Relaxed crystal structures

In4GeSe4 (Pa-3), relaxed in HSE06+D3:
{"group": "Pa-3", "cell": {"a": 12.397}, "sites": [["In", "8c", 0.2214, 0.2214, 0.2214], ["In", "24d", 0.0385, 0.5605, 0.7222], ["Ge", "8c", 0.0995, 0.0995, 0.0995], ["Se", "8c", 0.4266, 0.4266, 0.4266], ["Se", "24d", 0.0703, 0.7365, 0.1719]]}
